Relaxed structures from a DFT study of the coincidence interface of Mo(110) with Ti-terminated TiN(111)

They can include metastable forms and reference structures, such as a clean host or a free molecule. Learned potentials proposed many of the starting structures, and made any amorphous part.

A slab (Mo84N39Ti52), relaxed in r2SCAN with the first 40 atoms held:
175
Lattice="7.2762 2.5725 0 -1.819 12.8626 0 0 0 33.8061" pbc="T T F"
N 1.835 0.884 12.624
N 0.318 3.457 12.626
N 3.259 3.461 12.625
N 6.189 3.461 12.624
N 1.681 6.017 12.63
N 4.643 6.024 12.626
N 0.082 8.576 12.643
N 3.031 8.578 12.643
N 5.992 8.583 12.637
N -1.424 11.162 12.63
N 1.496 11.155 12.635
N 4.421 11.15 12.64
N 2.935 13.741 12.626
Ti 1.846 2.611 13.818
Ti 4.768 2.605 13.825
Ti 0.226 5.183 13.798
Ti 3.209 5.189 13.8
Ti 6.176 5.189 13.808
Ti 1.546 7.737 13.806
Ti 4.521 7.745 13.799
Ti -0.001 10.304 13.829
Ti 2.92 10.304 13.825
Ti 5.861 10.306 13.817
Ti -1.424 12.89 13.828
Ti 1.472 12.885 13.828
Ti 4.369 12.88 13.829
Mo 0.562 11.66 16.146
Mo 5.072 14.217 16.145
Mo 1.382 1.331 16.164
Mo 0.543 3.909 16.199
Mo 3.229 3.897 16.202
Mo 5.931 3.897 16.185
Mo -0.294 6.533 16.167
Mo 2.426 6.517 16.164
Mo 5.132 6.501 16.177
Mo -1.203 9.115 16.165
Mo 1.534 9.121 16.174
Mo 4.26 9.118 16.175
Mo 3.323 11.675 16.154
Mo 2.311 14.204 16.15
Ti 1.79 2.606 6.554
Ti 4.728 2.605 6.555
Ti 0.249 5.18 6.554
Ti 3.189 5.18 6.554
Ti 6.128 5.179 6.554
Ti 1.644 7.753 6.556
Ti 4.585 7.753 6.555
Ti 0.102 10.324 6.557
Ti 3.04 10.325 6.557
Ti 5.979 10.326 6.556
Ti -1.431 12.895 6.556
Ti 1.505 12.895 6.557
Ti 4.441 12.896 6.557
N 0.341 1.747 7.684
N 3.277 1.746 7.685
N 1.741 4.32 7.682
N 4.679 4.32 7.682
N 0.195 6.889 7.683
N 3.136 6.891 7.682
N 6.077 6.892 7.682
N 1.59 9.46 7.686
N 4.53 9.461 7.684
N 0.054 12.034 7.687
N 2.99 12.033 7.688
N 5.928 12.033 7.687
N 4.394 14.608 7.686
Ti 1.825 0.886 8.902
Ti 0.289 3.461 8.898
Ti 3.228 3.461 8.899
Ti 6.165 3.46 8.901
Ti 1.683 6.031 8.9
Ti 4.625 6.033 8.898
Ti 0.136 8.599 8.904
Ti 3.076 8.601 8.903
Ti 6.017 8.602 8.901
Ti -1.4 11.173 8.904
Ti 1.536 11.171 8.904
Ti 4.473 11.171 8.904
Ti 2.94 13.747 8.903
N 1.789 2.601 10.165
N 4.723 2.601 10.167
N 0.241 5.169 10.165
N 3.186 5.17 10.164
N 6.127 5.172 10.164
N 1.625 7.739 10.17
N 4.571 7.74 10.167
N 0.079 10.312 10.174
N 3.017 10.31 10.174
N 5.957 10.31 10.173
N -1.441 12.89 10.169
N 1.49 12.888 10.171
N 4.422 12.886 10.173
Ti 0.355 1.742 11.432
Ti 3.289 1.742 11.433
Ti 1.744 4.309 11.427
Ti 4.69 4.313 11.429
Ti 0.168 6.868 11.424
Ti 3.118 6.872 11.422
Ti 6.07 6.877 11.424
Ti 1.562 9.439 11.428
Ti 4.5 9.438 11.426
Ti 0.05 12.023 11.429
Ti 2.977 12.019 11.428
Ti 5.905 12.015 11.428
Ti 4.4 14.601 11.431
Mo -0.369 2.645 18.398
Mo 2.36 2.641 18.388
Mo 5.091 2.642 18.378
Mo 1.463 5.224 18.418
Mo 4.182 5.221 18.41
Mo 0.579 7.797 18.39
Mo 3.304 7.796 18.404
Mo 6.023 7.797 18.416
Mo -0.345 10.373 18.365
Mo 2.39 10.373 18.37
Mo 5.125 10.371 18.378
Mo -1.272 12.935 18.369
Mo 1.461 12.939 18.363
Mo 4.195 12.943 18.362
Mo 1.462 1.358 20.605
Mo 0.559 3.931 20.619
Mo 3.285 3.93 20.616
Mo 6.011 3.93 20.61
Mo -0.352 6.513 20.616
Mo 2.377 6.51 20.619
Mo 5.107 6.507 20.62
Mo -1.256 9.084 20.602
Mo 1.471 9.085 20.606
Mo 4.197 9.086 20.612
Mo 0.56 11.652 20.597
Mo 3.291 11.654 20.598
Mo 2.373 14.222 20.601
Mo 5.104 14.223 20.598
Mo -0.351 2.648 22.844
Mo 2.379 2.648 22.841
Mo 5.107 2.647 22.837
Mo 1.469 5.222 22.843
Mo 4.197 5.222 22.844
Mo 0.558 7.796 22.84
Mo 3.287 7.795 22.842
Mo 6.016 7.795 22.843
Mo -0.352 10.367 22.833
Mo 2.377 10.368 22.835
Mo 5.106 10.368 22.837
Mo -1.26 12.937 22.835
Mo 1.468 12.937 22.834
Mo 4.196 12.939 22.833
Mo 1.47 1.361 25.075
Mo 0.56 3.933 25.081
Mo 3.29 3.932 25.079
Mo 6.018 3.932 25.077
Mo -0.353 6.51 25.08
Mo 2.377 6.508 25.081
Mo 5.107 6.507 25.082
Mo -1.262 9.082 25.074
Mo 1.466 9.083 25.077
Mo 4.194 9.083 25.078
Mo 0.558 11.653 25.073
Mo 3.286 11.654 25.074
Mo 2.378 14.224 25.074
Mo 5.106 14.225 25.073
Mo -0.347 2.647 27.199
Mo 2.382 2.648 27.201
Mo 5.109 2.648 27.2
Mo 1.47 5.221 27.197
Mo 4.2 5.221 27.199
Mo 0.555 7.796 27.199
Mo 3.284 7.795 27.197
Mo 6.014 7.796 27.198
Mo -0.353 10.366 27.197
Mo 2.375 10.366 27.199
Mo 5.103 10.368 27.198
Mo -1.258 12.939 27.198
Mo 1.468 12.939 27.196
Mo 4.196 12.938 27.197

A slab (Mo84N39Ti52, net moment 8 μB), relaxed in r2SCAN with the first 40 atoms held:
175
Lattice="7.2762 2.5725 0 -1.819 12.8626 0 0 0 33.8061" pbc="T T F"
N 1.835 0.884 12.624
N 0.318 3.457 12.626
N 3.259 3.461 12.625
N 6.189 3.461 12.624
N 1.681 6.017 12.63
N 4.643 6.024 12.626
N 0.082 8.576 12.643
N 3.031 8.578 12.643
N 5.992 8.583 12.637
N -1.424 11.162 12.63
N 1.496 11.155 12.635
N 4.421 11.15 12.64
N 2.935 13.741 12.626
Ti 1.846 2.611 13.818
Ti 4.768 2.605 13.825
Ti 0.226 5.183 13.798
Ti 3.209 5.189 13.8
Ti 6.176 5.189 13.808
Ti 1.546 7.737 13.806
Ti 4.521 7.745 13.799
Ti -0.001 10.304 13.829
Ti 2.92 10.304 13.825
Ti 5.861 10.306 13.817
Ti -1.424 12.89 13.828
Ti 1.472 12.885 13.828
Ti 4.369 12.88 13.829
Mo 0.562 11.66 16.146
Mo 5.072 14.217 16.145
Mo 1.382 1.331 16.164
Mo 0.543 3.909 16.199
Mo 3.229 3.897 16.202
Mo 5.931 3.897 16.185
Mo -0.294 6.533 16.167
Mo 2.426 6.517 16.164
Mo 5.132 6.501 16.177
Mo -1.203 9.115 16.165
Mo 1.534 9.121 16.174
Mo 4.26 9.118 16.175
Mo 3.323 11.675 16.154
Mo 2.311 14.204 16.15
Ti 1.793 2.606 6.549
Ti 4.73 2.605 6.549
Ti 0.251 5.181 6.548
Ti 3.191 5.18 6.548
Ti 6.131 5.18 6.548
Ti 1.646 7.753 6.548
Ti 4.587 7.753 6.548
Ti 5.982 10.325 6.55
Ti -1.428 12.895 6.55
Ti 1.508 12.895 6.55
Ti 0.105 10.324 6.551
Ti 3.043 10.325 6.55
Ti 4.444 12.896 6.55
N 0.341 1.747 7.684
N 3.278 1.746 7.685
N 1.741 4.32 7.682
N 4.68 4.319 7.682
N 0.196 6.889 7.684
N 3.137 6.891 7.683
N 6.077 6.892 7.682
N 1.591 9.46 7.687
N 4.531 9.461 7.685
N 0.055 12.034 7.687
N 2.992 12.033 7.688
N 5.929 12.032 7.688
N 4.395 14.607 7.687
Ti 1.824 0.885 8.903
Ti 0.289 3.46 8.899
Ti 3.228 3.46 8.9
Ti 6.165 3.459 8.901
Ti 1.683 6.031 8.9
Ti 4.625 6.032 8.899
Ti 0.136 8.599 8.905
Ti 3.076 8.6 8.903
Ti 6.017 8.601 8.902
Ti -1.4 11.172 8.905
Ti 1.536 11.171 8.905
Ti 4.473 11.17 8.905
Ti 2.94 13.746 8.904
N 1.789 2.6 10.162
N 4.723 2.6 10.164
N 0.241 5.168 10.161
N 3.186 5.17 10.161
N 6.127 5.172 10.16
N 1.625 7.738 10.166
N 4.571 7.739 10.163
N 0.079 10.311 10.17
N 3.017 10.31 10.17
N 5.958 10.31 10.169
N -1.441 12.889 10.165
N 1.49 12.888 10.167
N 4.422 12.886 10.169
Ti 0.355 1.742 11.434
Ti 3.289 1.741 11.434
Ti 1.745 4.309 11.428
Ti 4.691 4.313 11.431
Ti 0.169 6.868 11.425
Ti 3.119 6.872 11.424
Ti 6.071 6.877 11.425
Ti 1.562 9.439 11.429
Ti 4.5 9.439 11.427
Ti 0.051 12.023 11.431
Ti 2.977 12.019 11.43
Ti 5.906 12.015 11.429
Ti 4.4 14.6 11.433
Mo -0.369 2.645 18.398
Mo 2.361 2.641 18.388
Mo 5.091 2.641 18.377
Mo 1.464 5.224 18.417
Mo 4.182 5.221 18.41
Mo 0.579 7.797 18.389
Mo 3.304 7.796 18.404
Mo 6.023 7.797 18.415
Mo -0.346 10.373 18.365
Mo 2.39 10.373 18.37
Mo 5.124 10.371 18.377
Mo -1.273 12.935 18.369
Mo 1.46 12.939 18.363
Mo 4.195 12.943 18.363
Mo 1.461 1.358 20.605
Mo 0.559 3.931 20.618
Mo 3.285 3.93 20.615
Mo 6.011 3.93 20.61
Mo -0.352 6.513 20.616
Mo 2.377 6.51 20.618
Mo 5.107 6.506 20.619
Mo -1.256 9.083 20.601
Mo 1.471 9.085 20.606
Mo 4.197 9.086 20.611
Mo 0.559 11.652 20.597
Mo 3.291 11.654 20.598
Mo 2.372 14.222 20.601
Mo 5.104 14.223 20.598
Mo -0.351 2.649 22.843
Mo 2.378 2.648 22.84
Mo 5.107 2.647 22.837
Mo 1.469 5.222 22.843
Mo 4.197 5.222 22.844
Mo 0.558 7.796 22.84
Mo 3.287 7.795 22.841
Mo 6.016 7.795 22.842
Mo -0.352 10.367 22.832
Mo 2.377 10.367 22.834
Mo 5.106 10.368 22.837
Mo -1.26 12.937 22.835
Mo 1.468 12.938 22.834
Mo 4.196 12.938 22.833
Mo 1.47 1.361 25.075
Mo 0.56 3.933 25.08
Mo 3.289 3.932 25.079
Mo 6.018 3.932 25.077
Mo -0.353 6.51 25.079
Mo 2.377 6.508 25.08
Mo 5.106 6.507 25.081
Mo -1.262 9.082 25.074
Mo 1.466 9.083 25.076
Mo 4.194 9.083 25.078
Mo 0.558 11.653 25.072
Mo 3.286 11.654 25.073
Mo 2.378 14.224 25.074
Mo 5.106 14.225 25.073
Mo -0.347 2.648 27.198
Mo 2.382 2.648 27.199
Mo 5.109 2.648 27.198
Mo 1.47 5.222 27.197
Mo 4.2 5.222 27.198
Mo 0.555 7.795 27.198
Mo 3.284 7.795 27.197
Mo 6.015 7.795 27.198
Mo -0.354 10.366 27.197
Mo 2.375 10.367 27.198
Mo 5.103 10.368 27.198
Mo -1.259 12.938 27.197
Mo 1.468 12.939 27.196
Mo 4.195 12.938 27.196

A slab (Mo84N39Ti52), relaxed in r2SCAN with the first 40 atoms held:
175
Lattice="7.2762 2.5725 0 -1.819 12.8626 0 0 0 33.9624" pbc="T T F"
N 1.835 0.884 14.999
N 0.318 3.457 15.001
N 3.259 3.461 15
N 6.189 3.461 14.999
N 1.681 6.017 15.005
N 4.643 6.024 15.001
N 0.082 8.576 15.018
N 3.031 8.578 15.017
N 5.992 8.583 15.012
N -1.424 11.162 15.005
N 1.496 11.155 15.01
N 4.421 11.15 15.014
N 2.935 13.741 15.001
Ti 1.846 2.611 16.192
Ti 4.768 2.605 16.199
Ti 0.226 5.183 16.172
Ti 3.209 5.189 16.175
Ti 6.176 5.189 16.182
Ti 1.546 7.737 16.181
Ti 4.521 7.745 16.174
Ti -0.001 10.304 16.203
Ti 2.92 10.304 16.199
Ti 5.861 10.306 16.191
Ti -1.424 12.89 16.202
Ti 1.472 12.885 16.203
Ti 4.369 12.88 16.203
Mo 1.382 1.331 18.538
Mo -0.294 6.533 18.542
Mo 2.426 6.517 18.539
Mo -1.203 9.115 18.54
Mo 1.534 9.121 18.549
Mo 4.26 9.118 18.549
Mo 0.562 11.66 18.521
Mo 3.323 11.675 18.528
Mo 2.311 14.204 18.525
Mo 5.072 14.217 18.52
Mo 0.543 3.909 18.573
Mo 3.229 3.897 18.577
Mo 5.931 3.897 18.559
Mo 5.132 6.501 18.552
Mo 0.156 11.583 6.534
Mo 2.781 11.589 6.538
Mo 4.79 14.124 6.538
Mo 1.361 1.14 6.634
Mo -0.329 3.845 6.61
Mo 2.369 3.865 6.63
Mo 1.67 6.265 6.557
Mo 4.226 6.408 6.609
Mo 6.237 8.838 6.596
Mo 0.808 8.892 6.644
Mo 3.545 8.853 6.614
Mo 5.422 11.54 6.616
Mo 2.246 14.019 6.62
Mo 5.936 3.733 6.655
Ti 4.758 2.585 8.831
Ti 1.807 2.598 8.868
Ti 0.313 5.165 8.873
Ti 3.211 5.179 8.875
Ti 6.146 5.156 8.883
Ti 1.7 7.747 8.879
Ti 4.664 7.745 8.901
Ti 0.069 10.273 8.876
Ti 3.044 10.291 8.874
Ti 6.01 10.31 8.878
Ti -1.43 12.874 8.857
Ti 1.464 12.872 8.866
Ti 4.387 12.862 8.874
N 0.33 1.743 10.071
N 3.27 1.741 10.064
N 1.754 4.32 10.086
N 4.675 4.317 10.06
N 0.226 6.902 10.061
N 3.171 6.906 10.068
N 6.11 6.9 10.08
N 1.589 9.462 10.079
N 4.545 9.471 10.069
N 0.033 12.021 10.076
N 2.967 12.023 10.081
N 5.91 12.03 10.092
N 4.372 14.597 10.062
Ti 1.802 0.885 11.272
Ti 0.288 3.477 11.291
Ti 3.228 3.468 11.277
Ti 6.148 3.457 11.27
Ti 1.698 6.048 11.289
Ti 4.626 6.043 11.287
Ti 0.141 8.611 11.294
Ti 3.088 8.617 11.299
Ti 6.033 8.615 11.295
Ti -1.415 11.177 11.282
Ti 1.52 11.178 11.284
Ti 4.468 11.174 11.29
Ti 2.918 13.747 11.274
N 1.792 2.596 12.53
N 4.723 2.597 12.533
N 0.253 5.168 12.535
N 3.195 5.167 12.533
N 6.134 5.167 12.53
N 1.631 7.741 12.54
N 4.581 7.74 12.537
N 0.071 10.313 12.543
N 3.013 10.313 12.543
N 5.959 10.315 12.543
N -1.445 12.888 12.535
N 1.482 12.89 12.538
N 4.411 12.888 12.539
Ti 0.357 1.739 13.802
Ti 3.291 1.738 13.8
Ti 1.749 4.307 13.795
Ti 4.694 4.312 13.799
Ti 0.171 6.866 13.79
Ti 3.122 6.871 13.789
Ti 6.074 6.876 13.794
Ti 1.564 9.437 13.794
Ti 4.504 9.437 13.794
Ti 0.051 12.019 13.796
Ti 2.978 12.013 13.794
Ti 5.906 12.013 13.795
Ti 4.399 14.597 13.798
Mo 5.093 2.641 20.749
Mo -0.35 10.371 20.737
Mo 2.384 10.37 20.742
Mo 5.118 10.367 20.75
Mo -1.272 12.934 20.74
Mo 1.459 12.938 20.735
Mo 4.192 12.942 20.734
Mo -0.367 2.644 20.77
Mo 2.363 2.641 20.76
Mo 1.463 5.221 20.79
Mo 4.183 5.22 20.782
Mo 0.573 7.793 20.762
Mo 3.3 7.792 20.776
Mo 6.021 7.794 20.787
Mo 1.462 1.357 22.976
Mo 0.56 3.93 22.99
Mo 3.286 3.929 22.987
Mo 6.012 3.929 22.982
Mo -0.355 6.511 22.986
Mo 2.375 6.508 22.989
Mo 5.106 6.505 22.99
Mo -1.26 9.081 22.972
Mo 1.467 9.082 22.977
Mo 4.193 9.083 22.982
Mo 0.558 11.65 22.967
Mo 3.288 11.652 22.969
Mo 2.372 14.221 22.971
Mo 5.103 14.222 22.968
Mo -0.353 2.645 25.226
Mo 2.376 2.644 25.224
Mo 5.105 2.644 25.22
Mo 1.466 5.22 25.225
Mo 4.195 5.218 25.226
Mo 0.557 7.794 25.221
Mo 3.285 7.794 25.223
Mo 6.014 7.793 25.224
Mo -0.353 10.366 25.213
Mo 2.376 10.366 25.215
Mo 5.104 10.367 25.218
Mo -1.262 12.935 25.216
Mo 1.467 12.936 25.213
Mo 4.195 12.937 25.212
Mo 1.472 1.359 27.337
Mo 0.559 3.932 27.341
Mo 3.29 3.931 27.34
Mo 6.02 3.931 27.339
Mo -0.357 6.507 27.339
Mo 2.374 6.507 27.34
Mo 5.105 6.506 27.341
Mo -1.268 9.08 27.335
Mo 1.46 9.081 27.336
Mo 4.189 9.081 27.338
Mo 0.556 11.65 27.334
Mo 3.282 11.651 27.333
Mo 2.379 14.222 27.336
Mo 5.106 14.223 27.335
